Relaxed point defects in OsTeS2IrSb (Pca21)

Each is one defect in a periodic cell, named by the atoms that it adds and removes. Nearby atoms may have rearranged, and its site needn't be the most stable one. Unless it was free, the lattice is the bulk crystal's, which may come from another functional.

One Te vacancy (Ir16Os16S32Sb16Te15), relaxed in r2SCAN+rVV10:
95
Lattice="0 0 -12.1128 0 12.0736 6.0564 12.1042 0 -6.0564" pbc="T T T"
Os 11.953 1.688 -15.217
S 9.857 2.247 -14.449
Te 6.82 0.815 -12.909
Sb 9.811 5.236 -12.899
Os 9.194 1.599 -12.207
Os 3.192 1.661 -12.24
Ir 6.123 4.426 -12.188
Ir 9.14 7.659 -12.193
S 5.348 2.279 -11.451
S 8.393 3.766 -11.473
S 11.408 8.312 -11.469
S 11.39 2.246 -11.414
Te 8.325 0.825 -9.883
Sb 5.313 5.223 -9.863
Sb 11.379 5.226 -9.867
Sb 8.35 6.838 -9.875
Te 11.416 11.291 -9.878
Os 5.947 1.587 -9.199
Ir 2.943 4.409 -9.181
Ir 9.017 4.417 -9.163
Ir 12.043 7.649 -9.157
Ir 5.994 7.652 -9.162
Os 9.016 10.471 -9.17
Os 12.033 1.604 -9.142
S 3.62 2.131 -8.551
S 9.82 2.258 -8.399
S 6.732 3.75 -8.443
S 0.676 3.791 -8.431
S 3.729 8.305 -8.435
S 9.781 8.307 -8.444
S 6.807 9.815 -8.404
Te 0.76 0.819 -6.896
Te 6.774 0.829 -6.868
Sb 3.74 5.2 -6.861
Te 9.832 11.243 -6.852
Sb 9.797 5.234 -6.847
Sb 0.727 6.845 -6.843
Sb 6.773 6.835 -6.844
Te 3.782 11.267 -6.849
Os 3.09 1.582 -6.144
Os 9.155 1.608 -6.145
Ir 0.065 4.42 -6.126
Ir 6.101 4.414 -6.135
Ir 3.09 7.644 -6.138
Ir 9.134 7.654 -6.131
Os 0.094 10.481 -6.129
Os 6.139 10.47 -6.139
S 5.296 2.257 -5.378
S 11.343 2.289 -5.364
S 2.325 3.749 -5.411
S 8.372 3.768 -5.418
S 5.352 8.308 -5.419
S 11.406 8.311 -5.41
S 2.282 9.838 -5.351
S 8.34 9.817 -5.368
Te 2.286 0.813 -3.831
Te 8.338 0.816 -3.835
Sb 5.322 5.228 -3.812
Sb 11.377 5.256 -3.82
Sb 2.3 6.826 -3.822
Sb 8.345 6.839 -3.813
Te 5.257 11.263 -3.834
Te 11.37 11.258 -3.816
Os 5.971 1.598 -3.098
Ir 2.965 4.405 -3.08
Ir 9.03 4.416 -3.107
Ir 5.984 7.665 -3.107
Ir 12.043 7.667 -3.104
Os 2.928 10.358 -3.071
Os 8.995 10.473 -3.112
S 0.7 3.765 -2.373
S 6.76 3.765 -2.384
S 3.723 8.319 -2.38
S 9.774 8.311 -2.387
S 3.77 2.226 -2.291
S 0.741 9.782 -2.317
S 6.785 9.831 -2.349
Sb 3.759 5.235 -0.775
Sb 0.728 6.841 -0.781
Sb 6.778 6.852 -0.787
Te 3.762 11.24 -0.801
Te 9.822 11.256 -0.796
Te 0.785 0.833 -0.733
Ir 0.054 4.422 -0.076
Ir 3.088 7.663 -0.078
Os 0.089 10.465 -0.083
Os 6.136 10.474 -0.086
S 5.354 8.311 0.644
S 2.319 3.753 0.66
S 2.292 9.814 0.705
S 8.348 9.819 0.683
Sb 2.301 6.84 2.246
Te 5.316 11.249 2.234
Os 2.947 10.467 2.957
S 0.741 9.821 3.722
